Relaxed structures from a DFT study of the reaction NH2* + aniline → NHPh* + NH3 (surface group's replacement) on Si(100)-(2×1), with one NH2 and one H on each dimer, and every NH2 on the same side of the row

They can include metastable forms, forms that only their symmetry keeps from distorting, and reference structures, such as a clean host or a free molecule. Many lattices were held, and may come from another functional. Learned potentials proposed many of the starting structures, and made any amorphous part.

A slab (6 C, 32 H, 4 N and 56 Si atoms), relaxed in r2SCAN+rVV10 with the first 32 atoms held:
98
Lattice="10.8715 0 0 0 10.8715 0 0 0 30" pbc="T T F"
H 0.806 0.806 6.006
H 6.239 0.804 6
H 1.912 1.912 6.006
H 7.35 1.914 6
H 3.524 3.524 6.006
H 8.957 3.522 6
H 4.63 4.63 6.006
H 10.068 4.632 6
H 0.804 6.239 6
H 6.242 6.242 6.006
H 7.348 7.348 6.006
H 1.914 7.35 6
H 3.522 8.957 6
H 8.959 8.959 6.006
H 4.632 10.068 6
H 10.066 10.066 6.006
Si 0 0 6.928
Si 5.436 0 6.928
Si 2.718 2.718 6.928
Si 8.154 2.718 6.928
Si 0 5.436 6.928
Si 5.436 5.436 6.928
Si 2.718 8.154 6.928
Si 8.154 8.154 6.928
Si 4.077 1.359 8.287
Si 9.513 1.359 8.287
Si 1.359 4.077 8.287
Si 6.795 4.077 8.287
Si 4.077 6.795 8.287
Si 9.513 6.795 8.287
Si 1.359 9.513 8.287
Si 6.795 9.513 8.287
Si 8.134 0.024 9.644
Si 5.463 2.695 9.64
Si 10.848 2.741 9.646
Si 8.178 5.408 9.639
Si 2.695 5.461 9.643
Si 0.024 8.134 9.642
Si 5.412 8.177 9.642
Si 2.734 10.851 9.643
Si 1.351 1.357 10.927
Si 4.082 4.079 10.911
Si 6.795 6.786 10.909
Si 9.518 9.515 10.92
Si 6.802 1.366 11.081
Si 9.51 4.075 11.084
Si 1.357 6.798 11.081
Si 4.07 9.514 11.075
Si 2.733 2.712 12.223
Si 5.441 5.431 12.234
Si 8.168 8.131 12.216
Si 10.864 0.001 12.258
Si 8.162 2.716 12.496
Si 0.002 5.432 12.477
Si 2.718 8.153 12.482
Si 5.44 10.869 12.46
Si 4.025 1.437 13.712
Si 1.462 4.013 13.702
Si 6.725 4.154 13.731
Si 4.16 6.725 13.717
Si 9.449 6.871 13.731
Si 6.874 9.424 13.669
Si 1.284 9.582 13.737
Si 9.579 1.279 13.764
Si 2.236 0.512 14.922
Si 0.534 2.239 14.937
Si 4.935 3.225 14.945
Si 7.641 5.956 14.939
Si 5.945 7.679 14.947
Si 10.34 8.685 14.945
Si 3.243 4.946 14.962
Si 8.58 10.38 14.964
H 2.643 0.139 16.315
H 5.298 2.849 16.345
H 8.014 5.586 16.342
H 10.724 8.292 16.341
N 0.147 2.897 16.522
H 10.806 3.888 16.515
N 7.858 10.817 16.468
N 2.937 5.453 16.603
N 5.628 8.232 16.574
H 5.036 9.054 16.644
H 2.383 6.293 16.725
H 7.286 10.098 16.901
H 0.502 0.331 17.207
H 8.418 0.418 17.168
H 5.275 7.529 17.214
H 2.623 4.745 17.256
C 10.471 2.246 17.624
C 10.733 0.893 17.879
H 9.427 3.993 18.328
C 9.65 2.947 18.521
C 10.191 0.269 18.997
H 10.408 10.09 19.169
C 9.113 2.313 19.632
C 9.377 0.968 19.88
H 8.476 2.876 20.306
H 8.953 0.475 20.748

A slab (6 C, 32 H, 4 N and 56 Si atoms), relaxed in r2SCAN+rVV10 with the first 32 atoms held:
98
Lattice="10.8715 0 0 0 10.8715 0 0 0 30" pbc="T T F"
H 0.806 0.806 6.005
H 6.239 0.804 6
H 1.912 1.912 6.005
H 7.35 1.914 6
H 3.524 3.524 6.005
H 8.957 3.522 6
H 4.63 4.63 6.005
H 10.068 4.632 6
H 0.804 6.239 6
H 6.242 6.242 6.005
H 7.348 7.348 6.005
H 1.914 7.35 6
H 3.522 8.957 6
H 8.959 8.959 6.005
H 4.632 10.068 6
H 10.066 10.066 6.005
Si 0 0 6.928
Si 5.436 0 6.928
Si 2.718 2.718 6.928
Si 8.154 2.718 6.928
Si 0 5.436 6.928
Si 5.436 5.436 6.928
Si 2.718 8.154 6.928
Si 8.154 8.154 6.928
Si 4.077 1.359 8.287
Si 9.513 1.359 8.287
Si 1.359 4.077 8.287
Si 6.795 4.077 8.287
Si 4.077 6.795 8.287
Si 9.513 6.795 8.287
Si 1.359 9.513 8.287
Si 6.795 9.513 8.287
Si 8.134 0.023 9.643
Si 5.467 2.692 9.64
Si 10.846 2.74 9.646
Si 8.176 5.41 9.639
Si 2.695 5.458 9.638
Si 0.021 8.138 9.645
Si 5.411 8.177 9.643
Si 2.734 10.85 9.641
Si 1.351 1.353 10.923
Si 4.086 4.079 10.905
Si 6.796 6.79 10.911
Si 9.515 9.522 10.93
Si 6.807 1.362 11.083
Si 9.503 4.072 11.084
Si 1.358 6.795 11.073
Si 4.071 9.516 11.076
Si 2.741 2.706 12.21
Si 5.441 5.431 12.231
Si 8.161 8.138 12.225
Si 10.866 0.01 12.269
Si 8.162 2.712 12.507
Si 10.868 5.433 12.466
Si 2.718 8.148 12.473
Si 5.446 10.869 12.464
Si 4.023 1.432 13.709
Si 1.448 3.998 13.672
Si 6.712 4.148 13.733
Si 4.148 6.715 13.714
Si 9.444 6.864 13.726
Si 6.856 9.413 13.692
Si 1.284 9.567 13.729
Si 9.591 1.294 13.792
Si 2.247 0.482 14.91
Si 3.194 4.932 14.943
Si 7.649 5.94 14.935
Si 10.335 8.677 14.94
Si 0.577 2.228 14.953
Si 4.912 3.232 14.951
Si 5.93 7.63 14.958
Si 8.577 10.381 14.959
H 2.641 0.124 16.309
H 8.016 5.579 16.341
H 10.718 8.287 16.338
H 5.276 2.86 16.352
N 7.887 10.837 16.471
N 0.397 2.849 16.577
N 2.607 5.287 16.561
H 1.993 6.095 16.608
N 5.464 7.913 16.611
H 0.821 3.76 16.732
H 10.789 0.223 16.822
H 4.704 8.548 16.816
H 7.088 10.329 16.822
H 8.435 0.38 17.213
H 3.329 5.409 17.263
H 6.176 7.961 17.326
C 10.768 0.778 17.757
C 0.151 2.156 17.752
C 10.52 0.103 18.947
H 10.329 9.905 18.915
C 0.16 2.831 18.984
H 0.36 3.9 18.997
C 10.526 0.78 20.16
C 10.789 2.149 20.165
H 10.335 0.252 21.087
H 10.802 2.694 21.104
